Relaxed point defects in Ga4SbAs3 (P-43m)

Each is one defect in a periodic cell, named by the atoms that it adds and removes. Nearby atoms may have rearranged, and its site needn't be the most stable one. Unless it was free, the lattice is the bulk crystal's, which may come from another functional.

O in place of one As atom (As17Ga24OSb6, charge -1), loosely relaxed in r2SCAN+rVV10:
48
Lattice="-5.7645 -5.7645 5.7645 -5.7645 5.7645 5.7645 -5.7645 0 -11.5289" pbc="T T T"
Ga -7.235 -1.414 -9.993
As -8.683 0.042 -8.599
Ga -7.345 1.736 -7.364
Ga -10.032 -1.5 -7.184
Sb -5.715 0.185 -5.94
As -8.524 -2.862 -5.781
As -8.702 2.924 -5.708
Sb -11.575 -0.134 -5.594
Sb -11.452 -5.51 -5.487
Ga -7.174 -1.342 -4.395
Ga -10.036 1.47 -4.247
Ga -13.149 -1.585 -4.025
Ga -9.821 -3.935 -3.945
As -8.684 -0.084 -2.913
As -5.744 2.845 -2.904
As -11.513 2.899 -2.878
As -2.85 0.013 -2.847
As -14.48 0.063 -2.793
O -12.316 -2.649 -2.668
Ga -10.275 -2.116 -2.125
Ga -7.193 -4.256 -1.477
Ga -4.268 -1.513 -1.522
Ga -12.935 1.448 -1.457
Ga -7.294 1.449 -1.539
Ga -9.983 4.319 -1.543
Ga -15.873 -1.355 -1.318
Sb -11.369 -0.252 -0.275
As -8.668 -2.859 -0.088
Sb -5.782 -0.009 -0.01
As -8.631 2.89 -0.021
Ga -12.92 -1.468 1.422
Ga -10.043 1.39 1.362
Ga -9.951 -4.256 1.46
Ga -7.293 -1.501 1.463
Ga -4.334 1.495 1.533
Ga -7.237 4.262 1.53
As -11.501 2.878 2.769
As -5.798 -2.852 2.923
As -14.272 -0.006 2.855
As -8.664 -0.013 2.886
As -5.778 2.901 3.013
Ga -10.055 -1.51 4.288
Ga -7.236 -4.264 4.37
Ga -7.268 1.414 4.372
As -8.681 -2.881 5.833
Sb -11.491 0.012 5.803
As -8.63 2.918 5.803
Ga -10.045 1.543 7.305

O in place of one As atom (As17Ga24OSb6, charge -3), loosely relaxed in r2SCAN+rVV10:
48
Lattice="-5.7645 -5.7645 5.7645 -5.7645 5.7645 5.7645 -5.7645 0 -11.5289" pbc="T T T"
Ga -7.274 -1.439 -9.968
As -8.648 -0.042 -8.495
Sb -5.828 0.138 -5.948
As -8.489 2.822 -5.912
As -8.6 -2.937 -5.724
Sb -11.493 -0.049 -5.725
Sb -11.442 -5.612 -5.525
Ga -7.193 -1.411 -4.393
Ga -9.945 1.566 -4.374
Ga -4.28 1.406 -4.305
Ga -13.06 -1.303 -4.092
Ga -9.989 -4 -3.826
As -8.673 -0.039 -2.972
As -5.81 -2.903 -2.9
As -5.762 2.823 -2.879
As -11.497 2.862 -2.901
As -2.905 -0.046 -2.813
O -12.087 -1.84 -2.536
Ga -12.577 -3.863 -2.216
Ga -10.163 -1.927 -2.158
Ga -7.262 -4.338 -1.47
Ga -4.324 -1.553 -1.465
Ga -7.313 1.44 -1.487
Ga -10.028 4.279 -1.464
Ga -12.945 1.467 -1.433
Ga -15.795 -1.429 -1.32
Sb -11.358 -0.173 -0.182
As -8.743 -2.92 -0.099
Sb -5.8 -0.023 0.047
As -8.67 2.849 0.053
Ga -12.954 -1.498 1.388
Ga -7.378 -1.537 1.455
Ga -10.125 1.401 1.478
Ga -4.279 1.411 1.626
Ga -7.26 4.239 1.554
As -5.92 -2.912 2.905
As -14.344 -0.083 2.865
As -8.698 -0.039 2.923
As -5.766 2.896 2.993
Ga -4.279 -1.609 4.274
Ga -7.272 1.434 4.326
Ga -7.274 -4.335 4.396
Ga -10.033 -1.586 4.353
Sb -11.522 -0.033 5.81
As -8.649 2.881 5.807
As -8.617 -2.904 5.938
Ga -10.118 1.548 7.3
As -8.763 0.127 8.734

O in place of one As atom (As17Ga24OSb6, charge -2, atomic moments summing to 0.6 μB), loosely relaxed in r2SCAN+rVV10:
48
Lattice="-5.7645 -5.7645 5.7645 -5.7645 5.7645 5.7645 -5.7645 0 -11.5289" pbc="T T T"
Ga -7.227 -1.431 -9.983
Ga -7.381 1.705 -7.361
Ga -10.034 -1.52 -7.176
Sb -5.705 0.186 -5.937
As -8.502 -2.856 -5.791
As -8.689 2.929 -5.703
Sb -11.559 -0.129 -5.578
Sb -11.461 -5.539 -5.508
Ga -7.193 -1.306 -4.369
Ga -9.992 1.467 -4.221
Ga -13.197 -1.587 -4.063
Ga -9.808 -3.985 -3.991
As -11.493 2.893 -2.873
As -8.695 -0.083 -2.846
As -2.857 -0.002 -2.85
As -14.467 0.07 -2.78
O -12.42 -2.689 -2.714
Ga -10.414 -2.195 -2.214
Ga -7.268 1.48 -1.563
Ga -7.219 -4.228 -1.466
Ga -4.281 -1.498 -1.494
Ga -9.961 4.319 -1.54
Ga -12.899 1.451 -1.433
Ga -15.868 -1.362 -1.322
Sb -11.294 -0.231 -0.266
As -8.694 -2.806 -0.093
Sb -5.794 0.012 0.004
As -8.628 2.881 -0.009
Ga -9.924 -4.241 1.45
Ga -12.87 -1.454 1.406
Ga -10.078 1.412 1.394
Ga -7.291 -1.518 1.469
Ga -4.33 1.494 1.538
Ga -7.237 4.255 1.53
As -11.464 -2.896 2.85
As -14.243 -0.026 2.845
As -11.512 2.914 2.796
As -5.792 -2.863 2.937
As -8.641 0.012 2.883
As -2.934 0.018 2.928
As -5.77 2.9 3.013
Ga -10.046 -1.474 4.271
Ga -7.242 -4.283 4.359
Ga -7.249 1.42 4.383
As -8.7 -2.886 5.804
Sb -11.501 0.024 5.802
As -8.63 2.914 5.811
Ga -10.043 1.535 7.316

O in place of one As atom (As17Ga24OSb6, atomic moments summing to 0.6 μB), loosely relaxed in r2SCAN+rVV10:
48
Lattice="-5.7645 -5.7645 5.7645 -5.7645 5.7645 5.7645 -5.7645 0 -11.5289" pbc="T T T"
Ga -7.25 -1.443 -10.001
As -8.636 0.075 -8.619
Ga -7.231 1.739 -7.378
Ga -10.037 -1.457 -7.238
Sb -5.736 0.142 -5.899
As -8.577 -2.836 -5.798
As -8.66 2.926 -5.75
Sb -11.501 -5.6 -5.593
Sb -11.561 -0.106 -5.636
Ga -7.208 -1.382 -4.368
Ga -10.031 1.485 -4.288
Ga -9.886 -4.098 -4.116
Ga -13.02 -1.603 -4.028
As -8.709 -0.076 -2.923
As -2.863 0.016 -2.852
As -5.756 2.843 -2.875
As -11.512 2.894 -2.888
As -14.441 0.013 -2.816
O -12.037 -2.683 -2.697
Ga -10.284 -1.841 -1.854
Ga -7.207 -4.251 -1.487
Ga -4.275 -1.502 -1.508
Ga -7.308 1.442 -1.508
Ga -12.977 1.471 -1.478
Ga -10.012 4.292 -1.512
Ga -15.858 -1.404 -1.379
As -8.701 -2.888 -0.089
Sb -11.455 -0.132 -0.145
Sb -5.782 -0.007 -0.005
As -8.642 2.885 -0.005
Ga -10.03 1.43 1.424
Ga -9.995 -4.273 1.481
Ga -12.959 -1.482 1.47
Ga -7.305 -1.493 1.452
Ga -4.32 1.497 1.522
Ga -7.247 4.265 1.53
As -11.514 2.892 2.796
As -5.787 -2.858 2.891
As -14.324 -0.004 2.894
As -8.668 -0.022 2.895
As -5.784 2.881 2.981
Ga -7.25 -4.244 4.333
Ga -10.046 -1.507 4.315
Ga -7.282 1.427 4.358
Sb -11.514 0.009 5.798
As -8.644 2.906 5.799
As -8.645 -2.878 5.852
Ga -10.034 1.508 7.291

O in place of one As atom (As35Ga48OSb12, charge +1), relaxed in r2SCAN+rVV10:
96
Lattice="5.7645 11.5289 5.7645 5.7645 5.7645 -11.5289 -5.7645 11.5289 -5.7645" pbc="T T T"
As 2.889 11.531 -14.402
As 0.004 14.413 -14.411
Ga 4.289 12.97 -12.972
Ga 1.478 15.805 -13.015
Ga 4.211 24.498 -13.014
Sb 0.007 17.404 -11.626
As 2.783 20.185 -11.622
Sb 0.006 11.537 -11.518
As 2.905 14.421 -11.533
Sb 5.771 17.306 -11.516
As 2.947 8.666 -11.435
Sb 5.775 11.44 -11.429
Ga 1.527 13.017 -10.057
Ga -1.477 15.867 -10.105
Ga 4.228 21.584 -10.089
Ga 4.277 15.823 -10.035
Ga 1.506 18.786 -10.046
Ga 7.248 24.547 -10.034
Ga 4.399 9.936 -9.777
As 8.533 11.444 -8.656
As 0.033 14.449 -8.695
As 5.771 14.419 -8.652
As 5.758 20.196 -8.652
As 2.966 5.876 -8.641
As 0.006 8.66 -8.643
As 2.905 11.533 -8.611
As 2.887 17.304 -8.637
As 8.65 17.318 -8.636
As 2.887 23.063 -8.649
O 5.439 8.92 -8.388
Ga 4.402 7.54 -7.371
Ga 6.936 9.918 -7.397
Ga -1.445 13.019 -7.314
Ga 1.487 15.832 -7.25
Ga 7.25 15.825 -7.261
Ga 4.276 18.806 -7.255
Ga 10.028 18.837 -7.257
Ga 1.49 21.578 -7.261
Ga 4.282 24.556 -7.255
Ga 1.478 10.067 -7.248
Ga 4.263 13.065 -7.243
Ga 7.28 21.584 -7.22
As 2.895 2.901 -5.775
Sb 0.016 5.771 -5.775
As -2.88 8.637 -5.754
As 2.901 8.696 -5.774
Sb 5.734 11.535 -5.776
As 2.878 14.441 -5.758
As 8.645 14.427 -5.769
As -2.811 14.457 -5.814
Sb -0.006 17.319 -5.758
Sb 5.766 17.31 -5.767
Sb 11.491 17.303 -5.764
As 2.876 20.185 -5.76
Sb 0.009 11.544 -5.748
Ga -3.949 12.768 -4.532
Ga 1.529 7.246 -4.301
Ga -1.442 9.991 -4.277
Ga 4.261 10.077 -4.252
Ga 1.508 13.039 -4.272
Ga 7.275 13.019 -4.294
Ga 4.281 15.827 -4.276
Ga 1.491 18.803 -4.266
Ga 7.253 18.795 -4.275
Ga 4.275 21.572 -4.277
Ga -1.475 15.834 -4.249
Ga 10.027 15.811 -4.246
As 0.005 2.896 -2.894
As 2.908 5.771 -2.88
As 0.043 8.604 -2.854
As 5.771 8.656 -2.899
As 2.895 11.565 -2.861
As 0.016 14.425 -2.882
As 5.801 14.439 -2.9
As 2.892 17.309 -2.878
As -0.04 20.158 -2.869
As 2.876 23.058 -2.89
As -2.803 11.496 -2.837
Ga 1.48 4.296 -1.513
Ga 4.283 7.286 -1.493
Ga 1.499 10.067 -1.49
Ga -1.461 13.067 -1.471
Ga 4.304 13.061 -1.483
Ga 1.504 15.821 -1.496
Ga 7.311 15.864 -1.508
Ga 4.285 18.799 -1.493
Ga 1.491 21.559 -1.489
As 2.885 8.667 -0.001
Sb 5.771 11.535 0.002
As 2.894 14.431 0.003
Sb -0.004 17.291 -0.007
Ga 1.497 7.274 1.473
Ga 4.27 10.063 1.496
Ga 1.494 13.048 1.493
Ga 7.26 13.039 1.477
Ga 4.278 15.828 1.484

O in place of one As atom (As17Ga24OSb6, charge +1), loosely relaxed in HSE06:
48
Lattice="-5.7645 -5.7645 5.7645 -5.7645 5.7645 5.7645 -5.7645 0 -11.5289" pbc="T T T"
Ga -7.28 -1.476 -9.984
As -8.591 0.111 -8.619
Ga -7.136 1.774 -7.361
Ga -10.071 4.293 -7.214
Sb -5.769 0.118 -5.853
As -8.596 -2.807 -5.827
As -8.63 2.927 -5.759
Sb -11.556 -0.09 -5.653
Ga -9.71 -4.525 -4.546
Ga -7.242 -1.401 -4.311
Ga -10.017 1.476 -4.314
Ga -12.915 -1.599 -3.989
As -5.754 -2.847 -2.934
As -8.756 -0.081 -2.89
As -2.868 0.026 -2.856
As -11.503 2.886 -2.909
As -14.42 -0.004 -2.829
As -5.76 2.833 -2.844
O -11.857 -2.618 -2.616
Ga -10.357 -1.625 -1.629
Ga -7.23 -4.21 -1.486
Ga -4.279 -1.473 -1.489
Ga -7.321 1.438 -1.481
Ga -12.99 1.498 -1.51
Ga -10.066 4.271 -1.473
As -8.756 -2.875 -0.09
Sb -11.552 -0.009 -0.004
Sb -5.784 0.001 0.003
Sb -0.074 0.03 0.02
As -8.65 2.893 0.01
Ga -7.318 -1.481 1.438
Ga -10.022 -4.285 1.49
Ga -12.974 -1.511 1.524
Ga -10.016 1.473 1.482
Ga -4.294 1.491 1.5
Ga -7.246 4.273 1.532
As -5.775 -2.849 2.855
As -14.354 -0.021 2.938
As -8.667 -0.023 2.906
As -5.782 2.849 2.942
Ga -4.293 -1.415 4.249
Ga -7.27 -4.192 4.29
Ga -10.044 -1.494 4.339
Ga -7.283 1.436 4.353
Sb -11.549 0.019 5.783
As -8.658 2.899 5.791
As -8.605 -2.854 5.878
Ga -10.035 1.484 7.264

O in place of one As atom (As17Ga24OSb6, atomic moments summing to 0.5 μB), loosely relaxed in HSE06:
48
Lattice="-5.7645 -5.7645 5.7645 -5.7645 5.7645 5.7645 -5.7645 0 -11.5289" pbc="T T T"
Ga -7.248 -1.443 -10.005
As -8.628 0.08 -8.617
Ga -7.222 1.748 -7.368
Ga -10.037 -1.449 -7.233
Sb -5.742 0.144 -5.892
As -8.57 -2.836 -5.805
As -8.663 2.918 -5.743
Sb -11.506 -5.618 -5.613
Sb -11.571 -0.114 -5.634
Ga -7.215 -1.386 -4.367
Ga -10.039 1.471 -4.294
Ga -9.874 -4.139 -4.159
Ga -13.016 -1.605 -4.011
As -8.72 -0.083 -2.918
As -2.857 0.012 -2.853
As -5.754 2.84 -2.876
As -11.506 2.892 -2.894
As -14.44 0.021 -2.818
O -12.055 -2.647 -2.653
Ga -10.297 -1.799 -1.81
Ga -7.218 -4.252 -1.493
Ga -4.275 -1.5 -1.506
Ga -7.308 1.44 -1.508
Ga -12.968 1.474 -1.481
Ga -10.023 4.297 -1.504
Ga -15.851 -1.407 -1.381
As -8.713 -2.883 -0.092
Sb -11.461 -0.118 -0.119
Sb -5.783 -0.007 -0.012
As -8.643 2.889 -0.004
Ga -7.3 -1.495 1.445
Ga -10.034 1.435 1.428
Ga -9.997 -4.281 1.478
Ga -12.962 -1.492 1.472
Ga -4.315 1.49 1.51
Ga -7.237 4.264 1.525
As -11.519 2.896 2.801
As -5.778 -2.854 2.888
As -14.328 -0.016 2.893
As -8.663 -0.022 2.891
As -5.773 2.878 2.975
Ga -7.242 -4.242 4.331
Ga -10.045 -1.506 4.314
Ga -7.268 1.424 4.354
Sb -11.518 0.014 5.786
As -8.639 2.903 5.79
As -8.637 -2.873 5.851
Ga -10.037 1.506 7.278

O in place of one As atom (As17Ga24OSb6, charge -1), loosely relaxed in HSE06:
48
Lattice="-5.7645 -5.7645 5.7645 -5.7645 5.7645 5.7645 -5.7645 0 -11.5289" pbc="T T T"
Ga -7.222 -1.414 -9.994
As -8.679 0.042 -8.603
Ga -7.347 1.736 -7.359
Ga -10.036 -1.486 -7.176
Sb -5.717 0.189 -5.933
As -8.523 -2.859 -5.787
As -8.704 2.931 -5.705
Sb -11.589 -0.128 -5.591
Sb -11.445 -5.513 -5.491
Ga -7.183 -1.336 -4.391
Ga -10.033 1.462 -4.251
Ga -9.818 -3.944 -3.954
Ga -13.151 -1.588 -4.022
As -8.69 -0.082 -2.898
As -5.742 2.849 -2.908
As -11.506 2.891 -2.874
As -2.854 0.01 -2.844
As -14.478 0.069 -2.794
O -12.327 -2.651 -2.665
Ga -10.277 -2.113 -2.126
Ga -7.202 -4.255 -1.475
Ga -4.272 -1.516 -1.517
Ga -7.289 1.449 -1.538
Ga -9.988 4.325 -1.535
Ga -12.923 1.439 -1.446
Ga -15.874 -1.349 -1.319
Sb -11.336 -0.252 -0.278
As -8.678 -2.847 -0.092
Sb -5.784 -0.011 -0.015
As -8.638 2.884 -0.02
Ga -12.906 -1.458 1.409
Ga -10.051 1.385 1.364
Ga -9.949 -4.254 1.457
Ga -7.289 -1.506 1.458
Ga -4.339 1.489 1.528
Ga -7.241 4.259 1.528
As -11.508 2.88 2.771
As -5.792 -2.848 2.929
As -14.271 -0.013 2.852
As -8.66 -0.017 2.883
As -5.776 2.903 3.01
Ga -10.054 -1.507 4.289
Ga -7.229 -4.27 4.372
Ga -7.268 1.416 4.37
As -8.681 -2.886 5.83
Sb -11.5 0.009 5.796
As -8.628 2.918 5.808
Ga -10.054 1.538 7.298

O in place of one As atom (As17Ga24OSb6, charge -3), loosely relaxed in HSE06:
48
Lattice="-5.7645 -5.7645 5.7645 -5.7645 5.7645 5.7645 -5.7645 0 -11.5289" pbc="T T T"
Ga -7.279 -1.431 -9.962
As -8.653 -0.043 -8.479
Ga -10.023 4.328 -7.063
Sb -5.863 0.143 -5.937
As -8.485 2.785 -5.918
As -8.6 -2.943 -5.731
Sb -11.494 -0.047 -5.74
Sb -11.434 -5.611 -5.51
Ga -7.199 -1.421 -4.394
Ga -9.961 1.566 -4.379
Ga -4.286 1.394 -4.313
Ga -13.056 -1.292 -4.096
Ga -9.969 -4.004 -3.823
As -8.673 -0.029 -2.985
As -5.768 2.825 -2.897
As -11.499 2.87 -2.892
As -2.895 -0.043 -2.813
O -12.084 -1.839 -2.556
Ga -12.572 -3.867 -2.227
Ga -10.169 -1.909 -2.166
Ga -7.283 -4.329 -1.459
Ga -4.322 -1.55 -1.468
Ga -7.305 1.435 -1.493
Ga -12.933 1.461 -1.422
Ga -10.044 4.295 -1.449
Sb -11.344 -0.181 -0.173
As -8.765 -2.901 -0.089
Sb -5.791 -0.014 0.044
As -8.665 2.849 0.042
Ga -12.968 -1.503 1.368
Ga -7.368 -1.537 1.451
Ga -10.12 1.403 1.473
Ga -4.265 1.408 1.623
Ga -7.252 4.234 1.551
As -5.918 -2.915 2.913
As -14.34 -0.095 2.871
As -8.695 -0.043 2.92
As -11.577 2.851 2.871
As -5.754 2.893 2.995
Ga -10.043 -1.584 4.349
Ga -4.278 -1.609 4.279
Ga -7.273 1.437 4.324
Ga -7.266 -4.339 4.411
Sb -11.527 -0.025 5.805
As -8.649 2.883 5.807
As -8.616 -2.891 5.934
Ga -10.115 1.544 7.302
As -8.763 0.126 8.747

O in place of one As atom (As17Ga24OSb6, charge -2, atomic moments summing to 0.6 μB), loosely relaxed in HSE06:
48
Lattice="-5.7645 -5.7645 5.7645 -5.7645 5.7645 5.7645 -5.7645 0 -11.5289" pbc="T T T"
Ga -7.219 -1.431 -9.986
Ga -7.384 1.705 -7.36
Ga -10.032 -1.51 -7.166
Sb -5.713 0.196 -5.93
As -8.5 -2.854 -5.788
As -8.689 2.935 -5.701
Sb -11.567 -0.124 -5.579
Sb -11.454 -5.551 -5.518
Ga -7.196 -1.301 -4.363
Ga -9.991 1.462 -4.228
Ga -13.194 -1.587 -4.062
Ga -9.814 -3.995 -3.995
As -2.856 -0.004 -2.85
As -11.485 2.891 -2.874
As -8.692 -0.072 -2.839
As -14.463 0.075 -2.782
O -12.435 -2.694 -2.716
Ga -10.428 -2.186 -2.208
Ga -7.263 1.479 -1.557
Ga -7.229 -4.231 -1.464
Ga -4.278 -1.501 -1.493
Ga -9.971 4.33 -1.53
Ga -12.893 1.454 -1.428
Ga -15.866 -1.363 -1.328
Sb -11.29 -0.213 -0.261
As -8.693 -2.803 -0.086
Sb -5.791 0.002 -0.002
As -8.634 2.88 -0.01
Ga -9.924 -4.241 1.448
Ga -12.859 -1.447 1.401
Ga -10.083 1.412 1.397
Ga -7.286 -1.52 1.466
Ga -4.332 1.487 1.526
Ga -7.236 4.254 1.524
As -14.245 -0.037 2.845
As -11.518 2.913 2.802
As -11.464 -2.897 2.851
As -5.784 -2.856 2.941
As -8.64 0.007 2.882
As -2.931 0.017 2.925
As -5.767 2.897 3.007
Ga -10.046 -1.477 4.273
Ga -7.231 -4.288 4.358
Ga -7.25 1.419 4.381
As -8.694 -2.889 5.799
Sb -11.506 0.021 5.793
As -8.631 2.911 5.815
Ga -10.05 1.529 7.311
